Relaxed crystal structures

KAg2Te2 (P21/m), relaxed in r2SCAN+rVV10:
{"group": "P2_1/m", "cell": {"a": 5.016, "b": 4.905, "c": 11.314, "beta": 90.28}, "sites": [["K", "2e", 0.2429, 0.25, 0.2459], ["Ag", "2e", 0.2455, 0.25, 0.6278], ["Ag", "2e", 0.8104, 0.25, 0.0012], ["Te", "2e", 0.2946, 0.25, 0.8691], ["Te", "2e", 0.7486, 0.25, 0.5024]]}

KAg2Te2 (I4/mmm), relaxed in r2SCAN+rVV10:
{"group": "I4/mmm", "cell": {"a": 4.264, "c": 15.782}, "sites": [["K", "2a", 0, 0, 0], ["Ag", "4d", 0, 0.5, 0.25], ["Te", "4e", 0, 0, 0.3686]]}

AgMg2InTe4 (I-42m), relaxed in r2SCANh:
{"group": "I-42m", "cell": {"a": 6.509, "c": 12.767}, "sites": [["Ag", "2a", 0, 0, 0], ["Mg", "4d", 0, 0.5, 0.25], ["In", "2b", 0, 0, 0.5], ["Te", "8i", 0.2509, 0.2509, 0.126]]}

AgTe2 (C2/m), relaxed in r2SCAN+rVV10:
{"group": "C2/m", "cell": {"a": 7.655, "b": 4.154, "c": 5.139, "beta": 90.48}, "sites": [["Ag", "2a", 0, 0, 0], ["Te", "4i", 0.7035, 0, 0.2884]]}
